Relaxed surfaces of Pt2IrNiRu3 (Pnma)

Miller indices refer to the conventional cell with roughly a = 30.6 Å, b = 2.7 Å, c = 4.7 Å. A slab's termination, or an adsorbate's site, needn't be the most stable one. Unless it was free, the lattice is the bulk crystal's, which may come from another functional.

A (100) slab (4 Ir, 4 Ni, 8 Pt and 12 Ru atoms, net moment 5.3 μB), relaxed in r2SCAN:
28
Lattice="2.71 0 0 0 4.6725 0 0 0 42.5953" pbc="T T F"
Pt 0.678 1.934 7.247
Pt 2.033 4.286 7.23
Ni 2.033 1.142 9.462
Ir 0.678 3.494 9.476
Ru 2.033 2.68 11.527
Ru 0.678 0.392 11.555
Ru 2.033 1.144 13.655
Ru 0.678 3.481 13.653
Ru 2.033 2.731 15.748
Ru 0.678 0.34 15.784
Ir 2.033 1.156 17.846
Ni 0.678 3.475 17.868
Pt 0.678 1.941 20.101
Pt 2.033 4.267 20.073
Pt 0.678 0.405 22.522
Pt 2.033 2.731 22.494
Ni 2.033 1.197 24.727
Ir 0.678 3.516 24.749
Ru 0.678 1.942 26.847
Ru 2.033 4.333 26.811
Ru 2.033 1.191 28.942
Ru 0.678 3.528 28.94
Ru 2.033 4.28 31.04
Ru 0.678 1.992 31.068
Ir 2.033 1.179 33.119
Ni 0.678 3.53 33.133
Pt 2.033 2.738 35.348
Pt 0.678 0.387 35.366

A (100) slab with F added as an adsorbate (1 F, 8 Ir, 8 Ni, 16 Pt and 24 Ru atoms, net moment 11.3 μB), relaxed in r2SCAN with the first 48 atoms held:
57
Lattice="2.71 4.6725 0 -2.71 4.6725 0 0 0 42.5953" pbc="T T F"
Pt 0.678 1.934 5.997
Pt -0.678 4.286 5.98
Pt 2.033 4.286 5.98
Pt 0.678 6.607 5.997
Ir 0.678 3.494 8.226
Ni -0.678 5.815 8.212
Ni 2.033 5.815 8.212
Ir 0.678 8.166 8.226
Ru -0.678 2.68 10.277
Ru -2.033 5.064 10.305
Ru 0.678 5.064 10.305
Ru -0.678 7.353 10.277
Ru 0.678 3.481 12.403
Ru -0.678 5.817 12.405
Ru 2.033 5.817 12.405
Ru 0.678 8.154 12.403
Ru -0.678 2.731 14.498
Ru -2.033 5.012 14.534
Ru 0.678 5.012 14.534
Ru -0.678 7.403 14.498
Ni 0.678 3.475 16.618
Ir -0.678 5.829 16.596
Ir 2.033 5.829 16.596
Ni 0.678 8.148 16.618
Pt -0.678 4.267 18.823
Pt 2.033 4.267 18.823
Pt 0.678 1.941 18.851
Pt 0.678 6.614 18.851
Pt -0.678 2.731 21.244
Pt -0.678 7.404 21.244
Pt -2.033 5.078 21.272
Pt 0.678 5.078 21.272
Ni -0.678 1.197 23.477
Ir -2.033 3.516 23.499
Ir 0.678 3.516 23.499
Ni -0.678 5.87 23.477
Ru 0.678 1.942 25.597
Ru -0.678 4.333 25.561
Ru 2.033 4.333 25.561
Ru 0.678 6.614 25.597
Ru -0.678 1.191 27.692
Ru -2.033 3.528 27.69
Ru 0.678 3.528 27.69
Ru -0.678 5.863 27.692
Ru 0.678 1.992 29.818
Ru -0.678 4.28 29.79
Ru 2.033 4.28 29.79
Ru 0.678 6.664 29.818
Ir -0.668 1.161 31.882
Ni -2.033 3.538 31.887
Ni 0.678 3.522 31.88
Ir -0.687 5.834 31.882
Pt -0.678 2.765 34.086
Pt -2.033 5.092 34.142
Pt 0.678 5.087 34.117
Pt -0.677 7.437 34.086
F -2.033 4.862 36.114

A (100) slab with F added as an adsorbate (1 F, 8 Ir, 8 Ni, 16 Pt and 24 Ru atoms, net moment 11.2 μB), relaxed in r2SCAN with the first 48 atoms held:
57
Lattice="2.71 4.6725 0 -2.71 4.6725 0 0 0 42.5953" pbc="T T F"
Pt 0.678 1.934 5.997
Pt -0.678 4.286 5.98
Pt 2.033 4.286 5.98
Pt 0.678 6.607 5.997
Ir 0.678 3.494 8.226
Ni -0.678 5.815 8.212
Ni 2.033 5.815 8.212
Ir 0.678 8.166 8.226
Ru -0.678 2.68 10.277
Ru -2.033 5.064 10.305
Ru 0.678 5.064 10.305
Ru -0.678 7.353 10.277
Ru 0.678 3.481 12.403
Ru -0.678 5.817 12.405
Ru 2.033 5.817 12.405
Ru 0.678 8.154 12.403
Ru -0.678 2.731 14.498
Ru -2.033 5.012 14.534
Ru 0.678 5.012 14.534
Ru -0.678 7.403 14.498
Ni 0.678 3.475 16.618
Ir -0.678 5.829 16.596
Ir 2.033 5.829 16.596
Ni 0.678 8.148 16.618
Pt -0.678 4.267 18.823
Pt 2.033 4.267 18.823
Pt 0.678 1.941 18.851
Pt 0.678 6.614 18.851
Pt -0.678 2.731 21.244
Pt -0.678 7.404 21.244
Pt -2.033 5.078 21.272
Pt 0.678 5.078 21.272
Ni -0.678 1.197 23.477
Ir -2.033 3.516 23.499
Ir 0.678 3.516 23.499
Ni -0.678 5.87 23.477
Ru 0.678 1.942 25.597
Ru -0.678 4.333 25.561
Ru 2.033 4.333 25.561
Ru 0.678 6.614 25.597
Ru -0.678 1.191 27.692
Ru -2.033 3.528 27.69
Ru 0.678 3.528 27.69
Ru -0.678 5.863 27.692
Ru 0.678 1.992 29.818
Ru -0.678 4.28 29.79
Ru 2.033 4.28 29.79
Ru 0.678 6.664 29.818
Ni -2.025 3.534 31.87
Ni 0.67 3.534 31.87
Ir 2.033 5.789 31.949
Ir -0.678 5.861 31.852
Pt -0.678 2.822 34.063
Pt -2.034 5.16 34.14
Pt 0.679 5.16 34.14
Pt -0.678 7.506 34.057
F -0.678 4.859 35.897
